Relaxed structures from a DFT study of the aqueous equilibrium [Ru(C2H7NO)(H2O)4]³⁺ + C2H7NO ⇌ [Ru(C2H7NO)2(H2O)2]³⁺ + 2 H2O; ligand, in any protonation state: ethanolamine

They can include metastable forms and fragments. Learned potentials proposed many of the starting structures.

A dissolved species (4 C, 22 H, 2 N, 6 O and 1 Ru atoms, charge +3, doublet), relaxed in B3LYP-D4 in a continuum of water:
35
pbc="F F F"
Ru 0.258 -0.097 -0.298
N 0.725 -0.29 1.737
C 0.203 -1.434 2.542
C 0.95 -2.737 2.324
O 0.781 -3.228 0.98
H 0.431 0.573 2.206
H 1.751 -0.284 1.806
H 0.312 -1.178 3.606
H -0.869 -1.546 2.332
H 0.554 -3.476 3.036
H 2.026 -2.597 2.524
N -1.378 1.129 0.135
C -2.078 1.923 -0.915
C -1.313 3.145 -1.386
O -0.129 2.775 -2.119
H -2.068 0.5 0.561
H -1.109 1.769 0.894
H -3.026 2.283 -0.486
H -2.322 1.256 -1.752
H -1.978 3.729 -2.04
H -1.027 3.774 -0.525
O 1.444 1.549 -0.344
O -0.104 0.102 -2.39
O 1.914 -1.374 -0.656
O -0.966 -1.716 -0.279
H 1.177 2.194 -1.051
H 1.758 -2.24 -0.205
H -1.498 -1.905 -1.072
H 0.57 -0.335 -2.938
H 0.148 3.507 -2.692
H 0.999 -4.173 0.944
H -0.534 -2.545 0.057
H 2.412 1.463 -0.301
H 2.085 -1.573 -1.592
H -0.096 1.057 -2.645

A dissolved species (4 C, 20 H, 2 N, 5 O and 1 Ru atoms, charge +3, doublet), relaxed in B3LYP-D4 in a continuum of water:
32
pbc="F F F"
Ru 0.704 0.6 -0.45
N 1.898 -0.444 -1.785
C 1.427 -1.861 -1.797
C -0.085 -1.833 -1.651
O -0.42 -0.947 -0.583
H 1.82 -0.04 -2.725
H 2.895 -0.405 -1.548
H 1.744 -2.369 -2.719
H 1.883 -2.369 -0.935
H -0.483 -2.835 -1.429
H -0.557 -1.47 -2.584
N -1.978 -1.127 1.601
C -2.397 0.258 1.958
C -1.228 1.208 2.138
O -0.625 1.642 0.903
H -1.416 -1.153 0.702
H -1.401 -1.543 2.342
H -2.956 0.204 2.902
H -3.074 0.618 1.171
H -1.587 2.104 2.664
H -0.431 0.753 2.742
O -0.234 1.525 -2.049
O 1.919 2.333 -0.29
O 1.802 -0.194 1.119
H -1.106 1.919 -1.868
H 1.936 2.767 0.58
H 1.506 0.02 2.02
H -2.798 -1.735 1.481
H -1.232 2.246 0.445
H 1.965 -1.154 1.105
H 2.842 2.27 -0.589
H -0.334 1.014 -2.872

A dissolved species (4 C, 22 H, 2 N, 6 O and 1 Ru atoms, charge +3, doublet), relaxed in B3LYP-D4 in a continuum of water:
35
pbc="F F F"
Ru -0.161 -0.576 -0.404
N -0.322 -1.129 1.61
C 0.792 -1.813 2.329
C 1.968 -0.916 2.666
O 2.692 -0.517 1.485
H -1.144 -1.742 1.664
H -0.583 -0.296 2.153
H 0.392 -2.187 3.284
H 1.109 -2.682 1.737
H 2.64 -1.479 3.33
H 1.621 -0.015 3.2
N -1.884 0.6 -0.2
C -2.301 1.574 -1.25
C -1.461 2.835 -1.302
O -0.123 2.565 -1.763
H -2.657 -0.064 -0.073
H -1.825 1.104 0.694
H -3.333 1.885 -1.025
H -2.312 1.059 -2.22
H -1.949 3.536 -1.995
H -1.413 3.304 -0.305
O 0.922 1.019 0.17
O 0.004 -0.004 -2.439
O 1.59 -1.759 -0.592
O -1.294 -2.183 -0.956
H 0.905 1.789 -0.446
H 2.275 -1.439 0.05
H -1.749 -2.152 -1.816
H 0.776 -0.367 -2.905
H 0.262 3.366 -2.15
H 3.608 -0.299 1.716
H -0.916 -3.074 -0.848
H 1.8 0.818 0.574
H 2 -1.749 -1.473
H 0.069 0.984 -2.5

A dissolved species (4 C, 22 H, 2 N, 6 O and 1 Ru atoms, charge +3, doublet), relaxed in B3LYP-D4 in a continuum of water:
35
pbc="F F F"
Ru -0.276 -0.583 -0.313
N -0.088 -0.958 1.738
C 1.079 -1.699 2.298
C 2.369 -0.901 2.338
O 2.88 -0.648 1.015
H -0.935 -1.475 2.002
H -0.164 -0.063 2.237
H 0.836 -1.966 3.338
H 1.202 -2.633 1.734
H 3.106 -1.484 2.908
H 2.207 0.06 2.854
N -1.84 0.751 0.093
C -2.375 1.675 -0.948
C -1.467 2.848 -1.27
O -0.267 2.423 -1.944
H -2.622 0.168 0.416
H -1.58 1.314 0.913
H -3.319 2.096 -0.567
H -2.609 1.091 -1.847
H -2.026 3.536 -1.92
H -1.193 3.384 -0.345
O 1.011 0.948 -0.093
O -0.466 -0.19 -2.388
O 1.317 -1.926 -0.716
O -1.606 -2.121 -0.493
H 0.942 1.664 -0.768
H 2.129 -1.624 -0.233
H -2.218 -2.118 -1.25
H 0.171 -0.658 -2.952
H 0.089 3.152 -2.475
H 3.838 -0.506 1.052
H -1.278 -3.03 -0.375
H 1.932 0.698 0.16
H 1.56 -2.007 -1.653
H -0.337 0.78 -2.548

A dissolved species (4 C, 20 H, 2 N, 5 O and 1 Ru atoms, charge +3, doublet), relaxed in B3LYP-D4 in a continuum of water:
32
pbc="F F F"
Ru 0.818 -0.37 0.418
N -0.895 0.499 1.241
C -2.218 -0.193 1.234
C -2.895 -0.214 -0.121
O -2.177 -1.052 -1.049
H -0.634 0.655 2.222
H -1.028 1.444 0.858
H -2.083 -1.207 1.629
H -2.881 0.354 1.922
H -2.968 0.807 -0.531
H -3.911 -0.613 0.012
N 1.67 1.511 0.146
C 1.609 1.843 -1.309
C 0.278 1.382 -1.862
O 0.106 0.006 -1.411
H 2.646 1.535 0.462
H 1.189 2.236 0.691
H 2.433 1.314 -1.806
H 1.736 2.924 -1.466
H 0.267 1.392 -2.959
H -0.562 1.977 -1.472
O -0.082 -2.32 0.532
O 1.513 -0.663 2.329
O 2.564 -1.25 -0.326
H -2.758 -1.293 -1.788
H -0.834 -0.369 -1.517
H -0.835 -2.396 -0.088
H 0.518 -3.055 0.318
H 2.406 -0.348 2.552
H 1.399 -1.545 2.726
H 3.093 -0.802 -1.009
H 2.516 -2.188 -0.579

A dissolved species (4 C, 18 H, 2 N, 4 O and 1 Ru atoms, charge +3, doublet), relaxed in B3LYP-D4 in a continuum of water:
29
pbc="F F F"
Ru 0.225 0.333 -0.339
N -0.822 0.506 1.432
C 0.041 1.141 2.468
C 1.436 0.569 2.363
O 1.847 0.752 0.978
H -1.116 -0.431 1.734
H -1.687 1.046 1.311
H -0.373 0.961 3.47
H 0.051 2.223 2.277
H 2.136 1.105 3.018
H 1.451 -0.506 2.598
N -1.419 -0.151 -1.523
C -1.791 -1.578 -1.291
C -0.528 -2.39 -1.11
O 0.237 -1.671 -0.094
H -1.2 -0.004 -2.514
H -2.226 0.45 -1.326
H -2.379 -1.966 -2.134
H -2.402 -1.621 -0.379
H 0.075 -2.439 -2.029
H -0.738 -3.4 -0.736
O 0.052 2.346 -0.583
O 1.456 0.146 -2.017
H -0.177 2.702 -1.46
H 2.292 0.643 -2.006
H 1.035 -2.14 0.211
H 2.67 0.263 0.801
H 1.105 0.2 -2.923
H 0.748 2.91 -0.199

A dissolved species (4 C, 20 H, 2 N, 5 O and 1 Ru atoms, charge +3, doublet), relaxed in B3LYP-D4 in a continuum of water:
32
pbc="F F F"
Ru 0.844 -0.41 0.39
N -0.834 0.499 1.241
C -2.171 -0.166 1.256
C -2.874 -0.174 -0.086
O -2.187 -1.021 -1.03
H -0.559 0.658 2.218
H -0.953 1.445 0.855
H -2.049 -1.184 1.648
H -2.811 0.392 1.956
H -2.939 0.849 -0.493
H -3.893 -0.557 0.066
N 1.732 1.455 0.115
C 1.65 1.798 -1.337
C 0.3 1.367 -1.868
O 0.109 -0.007 -1.422
H 2.714 1.457 0.411
H 1.277 2.186 0.673
H 2.454 1.255 -1.853
H 1.797 2.876 -1.49
H 0.27 1.384 -2.965
H -0.52 1.978 -1.461
O -0.106 -2.337 0.511
O 1.601 -0.781 2.262
O 2.544 -1.332 -0.402
H -2.784 -1.251 -1.759
H -0.84 -0.365 -1.515
H -0.865 -2.39 -0.103
H 0.473 -3.087 0.291
H 1.983 -0.056 2.788
H 1.093 -1.353 2.866
H 3.095 -0.874 -1.061
H 2.451 -2.253 -0.704

A dissolved species (4 C, 22 H, 2 N, 6 O and 1 Ru atoms, charge +3, doublet), relaxed in B3LYP-D4 in a continuum of water:
35
pbc="F F F"
Ru -0.01 0.154 -0.058
N -0.693 -0.132 -2.061
C -1.765 -1.104 -2.41
C -3.159 -0.658 -2.016
O -3.3 -0.586 -0.581
H 0.148 -0.397 -2.584
H -0.954 0.789 -2.433
H -1.517 -2.074 -1.958
H -1.769 -1.237 -3.503
H -3.384 0.332 -2.448
H -3.878 -1.388 -2.415
N 0.63 0.538 1.945
C 1.908 -0.002 2.485
C 3.132 0.763 2.026
O 3.304 0.643 0.601
H -0.128 0.189 2.542
H 0.619 1.556 2.084
H 1.879 0.061 3.584
H 1.98 -1.064 2.211
H 3.041 1.83 2.291
H 4.012 0.346 2.539
O 1.135 1.787 -0.606
O -1.643 1.341 0.229
O -1.082 -1.5 0.544
O 1.603 -1.021 -0.513
H -4.235 -0.652 -0.333
H 4.217 0.862 0.356
H 2.078 1.646 -0.336
H 1.134 2.062 -1.54
H -1.729 1.913 1.01
H -2.491 0.845 0.079
H -1.024 -1.749 1.483
H -2.044 -1.42 0.309
H 2.454 -0.688 -0.124
H 1.529 -1.983 -0.397

A dissolved species (4 C, 22 H, 2 N, 6 O and 1 Ru atoms, charge +3, doublet), relaxed in B3LYP-D4 in a continuum of water:
35
pbc="F F F"
Ru 0.301 -0.579 -0.308
N -2.712 0.425 1.711
C -2.252 -0.581 2.709
C -1.556 -1.768 2.073
O -0.247 -1.452 1.554
H -3.152 1.227 2.178
H -3.414 0.025 1.075
H -1.583 -0.068 3.414
H -3.132 -0.939 3.26
H -1.434 -2.552 2.833
H -2.137 -2.177 1.238
N 0.843 0.153 -2.178
C 2.02 1.037 -2.4
C 1.829 2.459 -1.911
O 1.772 2.509 -0.477
H 0.975 -0.689 -2.75
H 0.011 0.607 -2.574
H 2.898 0.572 -1.931
H 2.205 1.087 -3.484
H 2.681 3.056 -2.269
H 0.902 2.887 -2.331
O 2.086 0.115 0.539
O -0.642 1.049 0.107
O -1.446 -1.299 -1.252
O 1.275 -2.386 -0.805
H -0.037 1.816 0.111
H 2.234 -2.43 -0.653
H -2.227 -0.739 -1.105
H 2.14 0.025 1.505
H 1.993 3.4 -0.164
H -1.91 0.787 1.113
H -1.711 -2.199 -0.998
H 0.359 -1.253 2.288
H 0.896 -3.212 -0.458
H 2.175 1.086 0.341

A dissolved species (4 C, 20 H, 2 N, 5 O and 1 Ru atoms, charge +3, doublet), relaxed in B3LYP-D4 in a continuum of water:
32
pbc="F F F"
Ru -0.107 -0.132 0.453
N -0.22 -2.035 1.368
C 1.164 -2.491 1.67
C 1.947 -1.309 2.198
O 1.765 -0.191 1.268
H -0.773 -1.98 2.231
H -0.693 -2.725 0.775
H 1.61 -2.86 0.736
H 1.158 -3.307 2.408
H 1.555 -0.957 3.162
H 3.02 -1.517 2.283
N 0.22 1.817 -0.382
C -0.726 2.45 -1.342
C -0.668 1.869 -2.741
O -1.109 0.495 -2.752
H 0.301 2.441 0.427
H 1.158 1.814 -0.801
H -0.473 3.519 -1.427
H -1.741 2.38 -0.927
H -1.325 2.467 -3.389
H 0.36 1.92 -3.137
O 0.615 -0.9 -1.293
O -2.011 -0.164 -0.329
O -0.863 0.662 2.187
H -2.016 0.001 -1.308
H 0.756 -1.859 -1.37
H -1.092 1.607 2.234
H -1.385 0.24 -3.646
H -0.471 0.411 3.042
H 0.082 -0.583 -2.073
H -2.541 -0.961 -0.157
H 2.501 -0.122 0.632

A dissolved species (4 C, 22 H, 2 N, 6 O and 1 Ru atoms, charge +3, doublet), relaxed in B3LYP-D4 in a continuum of water:
35
pbc="F F F"
Ru 0.061 0.054 -0.014
N -0.929 -0.413 -1.851
C -2.329 0.003 -2.142
C -2.469 1.468 -2.501
O -2.104 2.307 -1.387
H -0.893 -1.437 -1.915
H -0.326 -0.088 -2.616
H -2.956 -0.254 -1.277
H -2.694 -0.577 -3.003
H -1.828 1.715 -3.364
H -3.517 1.658 -2.775
N 1.151 0.559 1.752
C 1.477 -0.451 2.797
C 2.599 -1.396 2.414
O 2.222 -2.232 1.3
H 0.611 1.306 2.202
H 2.021 1.013 1.449
H 1.803 0.08 3.705
H 0.561 -1.004 3.045
H 3.505 -0.827 2.145
H 2.826 -2.029 3.284
O 0.419 1.96 -0.669
O -1.72 0.747 0.772
O -0.324 -1.809 0.722
O 1.861 -0.598 -0.777
H -2.485 3.192 -1.497
H 2.789 -3.019 1.267
H 1.227 2.144 -1.178
H -0.375 2.346 -1.126
H -1.722 1.059 1.694
H -2.115 1.459 0.208
H -0.968 -2.397 0.292
H 0.494 -2.319 0.96
H 2.234 -1.326 -0.21
H 1.892 -0.892 -1.704

A dissolved species (4 C, 20 H, 2 N, 5 O and 1 Ru atoms, charge +3, doublet), relaxed in B3LYP-D4 in a continuum of water:
32
pbc="F F F"
Ru -0.186 -0.806 -0.659
N 0.182 -1.886 1.078
C -0.19 -1.056 2.262
C -1.438 -0.272 1.911
O -1.229 0.325 0.604
H -0.378 -2.746 1.063
H 1.158 -2.191 1.16
H 0.645 -0.373 2.473
H -0.358 -1.695 3.142
H -2.318 -0.926 1.822
H -1.642 0.529 2.633
N 1.553 0.336 -0.398
C 1.634 1.793 -0.715
C 1.04 2.695 0.346
O -0.399 2.658 0.311
H 1.92 0.204 0.552
H 2.234 -0.14 -1.002
H 1.172 1.973 -1.694
H 2.701 2.049 -0.795
H 1.371 3.724 0.143
H 1.397 2.402 1.348
O 0.918 -2.024 -1.898
O -0.682 0.342 -2.396
O -1.87 -2.033 -0.987
H -2.44 -2.239 -0.225
H -0.998 1.243 -2.207
H 1.02 -1.756 -2.829
H -0.756 3.336 0.908
H 0.738 -2.98 -1.883
H -1.362 -0.061 -2.963
H -0.969 1.327 0.599
H -2.464 -1.753 -1.705

A dissolved species (4 C, 18 H, 2 N, 4 O and 1 Ru atoms, charge +3, doublet), relaxed in B3LYP-D4 in a continuum of water:
29
pbc="F F F"
Ru 0.393 -0.144 -0.33
N -1.363 -0.979 0.365
C -2.286 -1.241 -0.776
C -2.223 -0.077 -1.737
O -0.816 0.096 -2.072
H -1.795 -0.331 1.035
H -1.189 -1.846 0.886
H -1.955 -2.165 -1.268
H -3.313 -1.381 -0.409
H -2.785 -0.289 -2.657
H -2.596 0.851 -1.276
N 1.45 -0.371 1.449
C 0.991 0.657 2.428
C 0.738 1.953 1.693
O -0.125 1.592 0.57
H 1.334 -1.307 1.852
H 2.457 -0.266 1.278
H 1.743 0.805 3.216
H 0.061 0.292 2.886
H 1.662 2.394 1.29
H 0.206 2.683 2.316
O 0.901 -1.961 -1.098
O 2.053 0.784 -1.189
H 2.945 0.716 -0.805
H 1.794 -2.31 -0.933
H 0.673 -2.138 -2.029
H -0.684 0.918 -2.574
H -0.423 2.356 0.043
H 2.15 0.706 -2.154

A dissolved species (4 C, 22 H, 2 N, 6 O and 1 Ru atoms, charge +3, doublet), relaxed in B3LYP-D4 in a continuum of water:
35
pbc="F F F"
Ru -0.219 0.322 -0.1
N 0.96 -1.131 -1.035
C 1.154 -1.158 -2.513
C 2.101 -0.095 -3.037
O 1.546 1.227 -2.883
H 0.542 -2.027 -0.76
H 1.888 -1.132 -0.592
H 0.169 -1.091 -2.995
H 1.589 -2.134 -2.777
H 3.066 -0.148 -2.507
H 2.275 -0.293 -4.104
N 0.529 -0.194 1.787
C -0.209 -1.142 2.675
C -1.414 -0.54 3.372
O -2.459 -0.201 2.439
H 1.474 -0.571 1.657
H 0.669 0.687 2.296
H 0.484 -1.469 3.464
H -0.487 -2.025 2.085
H -1.12 0.365 3.929
H -1.793 -1.285 4.088
O 1.314 1.641 -0.272
O -1.47 1.776 0.854
O -1.744 -1.008 0.039
O -0.977 0.975 -1.967
H -0.241 1.241 -2.571
H 1.271 2.491 0.198
H -0.982 2.483 1.31
H -2.261 -1.237 -0.752
H 1.977 1.839 -3.499
H -3.309 -0.136 2.902
H -2.009 1.319 1.546
H 1.58 1.782 -1.221
H -1.564 1.746 -1.882
H -2.334 -0.876 0.827

A dissolved species with 12 outer waters (4 C, 42 H, 2 N, 16 O and 1 Ru atoms, charge +3, doublet), relaxed in B3LYP-D4 in a continuum of water:
65
pbc="F F F"
Ru -0.377 -0.492 0.828
N -0.998 -0.213 2.793
C 0.153 0.231 3.626
C 1.383 -0.552 3.222
O 1.549 -0.371 1.795
H -1.365 -1.104 3.167
H -1.763 0.466 2.856
H -0.064 0.077 4.693
H 0.309 1.304 3.45
H 2.276 -0.178 3.742
H 1.26 -1.626 3.432
N -2.286 -0.684 0.026
C -2.806 -2.037 0.358
C -1.673 -3.033 0.233
O -0.578 -2.506 1.027
H -2.247 -0.573 -0.992
H -2.933 0.049 0.36
H -3.636 -2.312 -0.308
H -3.176 -2.013 1.393
H -1.336 -3.135 -0.81
H -1.953 -4.019 0.629
O -0.344 1.524 0.666
O 0.33 -0.78 -1.089
H -0.902 1.959 -0.058
H 1.312 -0.748 -1.256
H 0.268 -3.104 0.99
H 2.253 -0.995 1.439
H -0.115 -0.26 -1.831
H 0.547 1.956 0.737
O -0.513 4.691 -2.205
H -0.956 5.288 -2.829
H -0.089 5.276 -1.556
O -3.782 1.779 0.685
H -4.693 1.869 0.368
H -3.223 2.163 -0.027
O -1.546 -2.977 3.776
H -0.891 -3.155 4.468
H -1.073 -3.141 2.942
O -1.866 2.501 -1.191
H -1.487 3.347 -1.523
H -1.655 1.834 -1.89
O 3.319 -1.948 0.699
H 4.226 -1.962 1.041
H 3.35 -1.528 -0.2
O 1.496 -3.947 0.895
H 2.253 -3.312 0.84
H 1.639 -4.459 1.707
O 2.949 -0.689 -1.631
H 3.185 -1.062 -2.494
H 3.142 0.285 -1.68
O 1.078 2.617 -3.334
H 0.603 3.388 -2.959
H 1.823 2.446 -2.715
O 3.162 1.993 -1.578
H 4.016 2.434 -1.703
H 2.904 2.156 -0.637
O 2.215 2.185 0.969
H 2.243 1.299 1.395
H 2.521 2.82 1.635
O -1.891 -0.491 -5.131
H -1.263 -1.019 -5.649
H -2.261 0.14 -5.769
O -0.787 0.7 -2.917
H -0.085 1.352 -3.182
H -1.151 0.297 -3.741

A dissolved species with 12 outer waters (4 C, 44 H, 2 N, 17 O and 1 Ru atoms, charge +3, doublet), relaxed in B3LYP-D4 in a continuum of water:
68
pbc="F F F"
Ru 0.116 0.115 -0.357
N -1.577 1.047 0.459
C -2.933 0.437 0.37
C -3.551 0.454 -1.014
O -2.874 -0.44 -1.911
H -1.38 1.117 1.47
H -1.633 2.022 0.141
H -2.881 -0.587 0.762
H -3.6 1.013 1.03
H -3.534 1.477 -1.427
H -4.602 0.139 -0.919
N 1.032 1.965 -0.638
C 0.979 2.3 -2.089
C -0.364 1.871 -2.644
O -0.562 0.495 -2.225
H 2.005 1.967 -0.32
H 0.545 2.709 -0.112
H 1.789 1.76 -2.594
H 1.125 3.379 -2.243
H -0.376 1.911 -3.741
H -1.186 2.482 -2.242
O -0.894 -1.786 -0.229
O 0.868 -0.222 1.493
O 1.79 -0.835 -1.141
H -3.469 -0.662 -2.676
H -1.523 0.153 -2.319
H -1.612 -1.813 -0.889
H -0.27 -2.53 -0.436
H 1.122 0.552 2.088
H 0.472 -0.963 2.044
H 2.09 -0.616 -2.079
H 1.718 -1.819 -1.071
O 3.479 -1.435 1.625
H 2.654 -0.939 1.447
H 3.962 -1.415 0.785
O 0.179 -0.138 4.829
H 0.848 0.435 4.404
H 0.201 -0.966 4.306
O 2.637 -0.364 -3.57
H 1.907 -0.166 -4.177
H 3.052 -1.192 -3.919
O 1.573 1.691 3.112
H 0.951 2.461 3.128
H 2.464 2.05 2.987
O 0.05 -2.248 2.959
H -0.821 -2.606 2.728
H 0.713 -2.922 2.665
O -0.786 3.975 0.455
H -0.697 3.945 1.437
H -0.671 4.905 0.208
O 3.876 -2.642 -4.468
H 4.27 -3.147 -3.738
H 3.283 -3.273 -4.907
O 1.17 -3.428 -0.649
H 1.52 -3.714 0.232
H 1.231 -4.191 -1.243
O -0.468 3.486 3.127
H -0.574 4.128 3.845
H -1.084 2.734 3.328
O 2.065 -3.74 1.89
H 2.723 -2.998 1.853
H 2.521 -4.499 2.285
O -4.534 -1.035 -3.932
H -4.22 -0.733 -4.799
H -4.668 -1.991 -4.039
O -1.789 1.168 3.434
H -2.674 1.058 3.813
H -1.174 0.652 4.014

A dissolved species with 12 outer waters (4 C, 46 H, 2 N, 18 O and 1 Ru atoms, charge +3, doublet), relaxed in B3LYP-D4 in a continuum of water:
71
pbc="F F F"
Ru -0.04 -0.287 0.385
N -0.892 -1.202 -1.358
C -1.851 -2.333 -1.281
C -3.264 -1.876 -0.968
O -3.294 -1.186 0.286
H -0.095 -1.503 -1.924
H -1.323 -0.455 -1.914
H -1.491 -3.05 -0.53
H -1.875 -2.85 -2.253
H -3.629 -1.204 -1.764
H -3.92 -2.758 -0.929
N 0.767 0.736 2.086
C 2.113 0.433 2.635
C 3.247 1.01 1.809
O 3.298 0.412 0.506
H 0.084 0.579 2.838
H 0.718 1.743 1.9
H 2.189 0.871 3.643
H 2.216 -0.656 2.738
H 3.12 2.102 1.707
H 4.193 0.819 2.339
O 1.071 1 -0.781
O -1.653 0.979 0.368
O -1.085 -1.537 1.626
O 1.533 -1.588 0.36
H -4.195 -1.198 0.696
H 4.195 0.551 0.103
H 2.021 0.93 -0.48
H 1.041 0.89 -1.785
H -1.769 1.62 1.154
H -2.469 0.421 0.311
H -1.18 -1.175 2.562
H -2.017 -1.603 1.275
H 2.394 -1.102 0.396
H 1.591 -2.285 -0.373
O -1.939 2.583 2.368
H -1.848 2.041 3.168
H -1.139 3.176 2.366
O 0.619 3.772 -0.478
H 0.756 2.807 -0.592
H 1.403 4.183 -0.874
O 0.315 4.053 2.203
H 0.474 4.047 1.224
H 0.242 4.987 2.45
O -5.576 -1.119 1.702
H -6.347 -0.646 1.348
H -5.922 -1.972 2.012
O 5.746 0.807 -0.509
H 6.142 0.009 -0.894
H 5.769 1.462 -1.225
O 1.188 -1.926 -3.808
H 0.441 -2.314 -4.29
H 1.968 -2.024 -4.416
O 1.678 -3.388 -1.515
H 2.545 -3.82 -1.546
H 1.571 -2.937 -2.388
O -1.461 -0.333 3.908
H -2.429 -0.115 3.839
H -1.348 -0.803 4.747
O 0.824 0.75 -3.356
H 1.442 1.262 -3.901
H 0.958 -0.201 -3.602
O 3.341 -2.194 -5.446
H 3.703 -1.345 -5.748
H 4.087 -2.634 -5.006
O -1.714 1.852 -2.504
H -0.858 1.538 -2.857
H -1.635 1.752 -1.539
O -4.064 0.351 3.586
H -4.595 -0.168 2.941
H -4.084 1.26 3.247
